Relaxed structures from a DFT study of OSiO adsorbed on Al/Co-terminated CoAl(110)

They can include metastable forms and reference structures, such as a clean host or a free molecule. Learned potentials proposed many of the starting structures, and made any amorphous part.

A slab (Al32Co32O2Si), relaxed in rev-vdW-DF2 with the first 32 atoms held:
67
Lattice="9.8332 0 0 -3.2777 9.2708 0 0 0 22.5" pbc="T T F"
Al 0 0 6
Co 2.458 0 6
Al 4.917 0 6
Co 7.375 0 6
Co -0.819 2.318 6
Al 1.639 2.318 6
Co 4.097 2.318 6
Al 6.555 2.318 6
Al -1.639 4.635 6
Co 0.819 4.635 6
Al 3.278 4.635 6
Co 5.736 4.635 6
Co -2.458 6.953 6
Al 0 6.953 6
Co 2.458 6.953 6
Al 4.917 6.953 6
Co 0.819 1.159 8.007
Al 3.278 1.159 8.007
Co 5.736 1.159 8.007
Al 8.194 1.159 8.007
Al 0 3.477 8.007
Co 2.458 3.477 8.007
Al 4.917 3.477 8.007
Co 7.375 3.477 8.007
Co -0.819 5.794 8.007
Al 1.639 5.794 8.007
Co 4.097 5.794 8.007
Al 6.555 5.794 8.007
Al -1.639 8.112 8.007
Co 0.819 8.112 8.007
Al 3.278 8.112 8.007
Co 5.736 8.112 8.007
Al 0 0 9.998
Co 2.454 0.001 9.987
Al 4.928 0 9.987
Co -0.809 2.316 10.011
Al 1.637 2.309 10.012
Co 4.098 2.317 10.015
Al 6.569 2.308 10.033
Al -1.635 4.625 9.987
Co 0.833 4.632 10.046
Al 3.281 4.633 10.001
Co 5.737 4.635 10.015
Co 2.466 6.942 10.046
Al -0.003 6.955 10.003
Al 4.924 6.958 10.012
Co 7.372 6.957 9.987
Co 4.103 9.261 10.011
Co 0.808 1.132 11.923
Co 5.754 1.074 11.945
Co 2.593 3.412 11.918
Co 7.461 3.488 11.945
Co 4.203 5.689 11.918
Co -0.886 5.781 11.89
Co 5.757 8.131 11.923
Co 0.809 8.18 11.89
Al 3.285 1.145 12.143
Al 6.571 5.792 12.144
Al -1.625 8.102 12.138
Al 8.197 1.157 12.166
Al 5.029 3.397 12.152
Al 0.083 3.49 12.235
Al 1.512 5.884 12.163
Al 3.292 8.029 12.235
O 1.535 4.339 13.352
O 2.976 6.377 13.353
Si 3.138 4.735 14.049

A slab (Al32Co32O2Si), relaxed in rev-vdW-DF2 with the first 32 atoms held:
67
Lattice="9.8332 0 0 -3.2777 9.2708 0 0 0 22.5" pbc="T T F"
Al 0 0 6
Co 2.458 0 6
Al 4.917 0 6
Co 7.375 0 6
Co -0.819 2.318 6
Al 1.639 2.318 6
Co 4.097 2.318 6
Al 6.555 2.318 6
Al -1.639 4.635 6
Co 0.819 4.635 6
Al 3.278 4.635 6
Co 5.736 4.635 6
Co -2.458 6.953 6
Al 0 6.953 6
Co 2.458 6.953 6
Al 4.917 6.953 6
Co 0.819 1.159 8.007
Al 3.278 1.159 8.007
Co 5.736 1.159 8.007
Al 8.194 1.159 8.007
Al 0 3.477 8.007
Co 2.458 3.477 8.007
Al 4.917 3.477 8.007
Co 7.375 3.477 8.007
Co -0.819 5.794 8.007
Al 1.639 5.794 8.007
Co 4.097 5.794 8.007
Al 6.555 5.794 8.007
Al -1.639 8.112 8.007
Co 0.819 8.112 8.007
Al 3.278 8.112 8.007
Co 5.736 8.112 8.007
Al 4.93 0.02 9.984
Co 7.374 0.003 9.998
Al 9.831 -0.001 10.027
Al 1.635 2.314 9.989
Co 4.099 2.319 9.998
Al 6.556 2.32 10.01
Co 9.006 2.318 9.993
Co 0.83 4.65 10.037
Al 3.276 4.634 10.026
Co 5.738 4.629 9.993
Al 8.192 4.634 10.012
Co 2.447 6.944 10.015
Al 4.912 6.949 9.989
Co -2.451 6.97 10.038
Al -0.002 6.951 10.002
Co -0.825 9.258 10.016
Co 0.828 1.187 11.918
Co 5.742 1.17 11.927
Co 2.443 3.424 11.921
Co 7.366 3.466 11.938
Co -0.803 5.819 11.908
Co 4.117 5.813 11.918
Co 0.823 8.121 11.893
Co 5.687 8.081 11.92
Al 3.273 1.119 12.139
Al 8.205 1.144 12.133
Al -0.013 3.475 12.123
Al 4.896 3.483 12.133
Al 6.554 5.783 12.121
Al 3.238 8.095 12.138
Al 1.768 5.675 12.534
Al -1.799 8.196 12.528
Si 0.23 7.283 13.783
O -1.269 7.671 14.245
O 1.102 6.008 14.252

A slab (Al32Co32O2Si), relaxed in rev-vdW-DF2 with the first 32 atoms held:
67
Lattice="9.8332 0 0 -3.2777 9.2708 0 0 0 22.5" pbc="T T F"
Al 0 0 6
Co 2.458 0 6
Al 4.917 0 6
Co 7.375 0 6
Co -0.819 2.318 6
Al 1.639 2.318 6
Co 4.097 2.318 6
Al 6.555 2.318 6
Al -1.639 4.635 6
Co 0.819 4.635 6
Al 3.278 4.635 6
Co 5.736 4.635 6
Co -2.458 6.953 6
Al 0 6.953 6
Co 2.458 6.953 6
Al 4.917 6.953 6
Co 0.819 1.159 8.007
Al 3.278 1.159 8.007
Co 5.736 1.159 8.007
Al 8.194 1.159 8.007
Al 0 3.477 8.007
Co 2.458 3.477 8.007
Al 4.917 3.477 8.007
Co 7.375 3.477 8.007
Co -0.819 5.794 8.007
Al 1.639 5.794 8.007
Co 4.097 5.794 8.007
Al 6.555 5.794 8.007
Al -1.639 8.112 8.007
Co 0.819 8.112 8.007
Al 3.278 8.112 8.007
Co 5.736 8.112 8.007
Al 4.921 0.006 9.983
Co 7.388 0.001 9.987
Co -0.816 2.316 9.997
Al 1.625 2.294 9.979
Co 4.099 2.327 10.021
Al 6.556 2.325 10.031
Al -1.639 4.641 9.989
Co 0.829 4.641 10.015
Al 3.274 4.632 10.017
Co 5.716 4.633 10.048
Co 2.449 6.941 10.036
Al -0.004 6.956 10.017
Al 4.917 6.952 10.023
Co 7.372 6.958 9.997
Al -3.277 9.268 10.007
Co -0.822 9.268 9.994
Co 0.824 1.137 11.923
Co 5.747 1.111 11.915
Co 2.462 3.414 11.907
Co 7.451 3.505 11.923
Co 4.117 5.725 11.944
Co -0.829 5.768 11.918
Co 5.76 8.127 11.937
Co 0.843 8.159 11.905
Al 3.303 1.169 12.137
Al 8.198 1.175 12.133
Al 0.053 3.488 12.149
Al 6.569 5.795 12.134
Al -1.607 8.097 12.133
Al 3.309 8.112 12.098
Al 1.567 5.871 12.282
Al 5.147 3.347 12.587
Si 3.137 4.279 13.751
O 2.728 5.881 13.785
O 4.569 3.777 14.306

A slab (Al32Co32O2Si), relaxed in rev-vdW-DF2 with the first 32 atoms held:
67
Lattice="9.8332 0 0 -3.2777 9.2708 0 0 0 22.5" pbc="T T F"
Al 0 0 6
Co 2.458 0 6
Al 4.917 0 6
Co 7.375 0 6
Co -0.819 2.318 6
Al 1.639 2.318 6
Co 4.097 2.318 6
Al 6.555 2.318 6
Al -1.639 4.635 6
Co 0.819 4.635 6
Al 3.278 4.635 6
Co 5.736 4.635 6
Co -2.458 6.953 6
Al 0 6.953 6
Co 2.458 6.953 6
Al 4.917 6.953 6
Co 0.819 1.159 8.007
Al 3.278 1.159 8.007
Co 5.736 1.159 8.007
Al 8.194 1.159 8.007
Al 0 3.477 8.007
Co 2.458 3.477 8.007
Al 4.917 3.477 8.007
Co 7.375 3.477 8.007
Co -0.819 5.794 8.007
Al 1.639 5.794 8.007
Co 4.097 5.794 8.007
Al 6.555 5.794 8.007
Al -1.639 8.112 8.007
Co 0.819 8.112 8.007
Al 3.278 8.112 8.007
Co 5.736 8.112 8.007
Al 0.014 0.019 9.984
Co 2.458 0.003 9.998
Co -0.817 2.318 9.998
Al 1.64 2.32 10.01
Co 4.09 2.318 9.993
Al 6.553 2.314 9.989
Co 0.822 4.629 9.994
Al 3.277 4.635 10.012
Co 5.748 4.649 10.037
Al 8.194 4.634 10.027
Al -0.003 6.949 9.989
Co 7.365 6.944 10.016
Co 2.467 6.969 10.037
Al 4.915 6.951 10.001
Al 1.638 9.27 10.027
Co 4.092 9.258 10.016
Co 0.827 1.17 11.927
Co 5.746 1.186 11.918
Co 7.36 3.424 11.921
Co 2.451 3.466 11.938
Co -0.797 5.813 11.918
Co 4.116 5.821 11.91
Co 0.774 8.081 11.921
Co 5.74 8.118 11.892
Al 3.289 1.143 12.133
Al 8.191 1.118 12.138
Al -0.019 3.483 12.133
Al 4.905 3.476 12.123
Al 1.642 5.783 12.123
Al -1.677 8.095 12.139
Al 6.69 5.675 12.541
Al 3.119 8.198 12.54
Si 5.149 7.282 13.784
O 6.026 6.012 14.257
O 3.659 7.686 14.256

A slab (Al32Co32O2Si), relaxed in rev-vdW-DF2 with the first 32 atoms held:
67
Lattice="9.8332 0 0 -3.2777 9.2708 0 0 0 22.5" pbc="T T F"
Al 0 0 6
Co 2.458 0 6
Al 4.917 0 6
Co 7.375 0 6
Co -0.819 2.318 6
Al 1.639 2.318 6
Co 4.097 2.318 6
Al 6.555 2.318 6
Al -1.639 4.635 6
Co 0.819 4.635 6
Al 3.278 4.635 6
Co 5.736 4.635 6
Co -2.458 6.953 6
Al 0 6.953 6
Co 2.458 6.953 6
Al 4.917 6.953 6
Co 0.819 1.159 8.007
Al 3.278 1.159 8.007
Co 5.736 1.159 8.007
Al 8.194 1.159 8.007
Al 0 3.477 8.007
Co 2.458 3.477 8.007
Al 4.917 3.477 8.007
Co 7.375 3.477 8.007
Co -0.819 5.794 8.007
Al 1.639 5.794 8.007
Co 4.097 5.794 8.007
Al 6.555 5.794 8.007
Al -1.639 8.112 8.007
Co 0.819 8.112 8.007
Al 3.278 8.112 8.007
Co 5.736 8.112 8.007
Al 0.005 -0.001 9.989
Al 4.919 0.002 10.011
Co 7.37 0.008 9.996
Al 1.651 2.305 10.027
Co 4.109 2.316 10.008
Al 6.558 2.317 10.029
Co 9.014 2.313 10.009
Co 0.814 4.636 10.017
Al 3.278 4.629 9.996
Co 5.744 4.635 10.008
Al 8.19 4.626 9.999
Co -2.451 6.951 10.034
Al 0.008 6.96 10.007
Co 2.457 6.955 9.994
Al 4.91 6.959 10.009
Co -0.815 9.259 10.009
Co 0.831 1.067 11.938
Co 5.737 1.141 11.946
Co 2.528 3.477 11.935
Co -0.724 5.695 11.906
Co 4.067 5.764 11.913
Co 0.828 8.114 11.928
Co 5.719 8.187 11.898
Co 7.452 3.52 11.992
Al 0.104 3.381 12.139
Al 6.456 5.844 12.108
Al 3.287 8.095 12.139
Al 3.277 1.15 12.156
Al 8.189 1.195 12.177
Al 4.986 3.479 12.181
Al 1.663 5.78 12.156
Al -1.639 8.008 12.262
O -2.026 6.33 13.374
Si 8.142 4.627 13.829
O -1.111 4.298 15.217
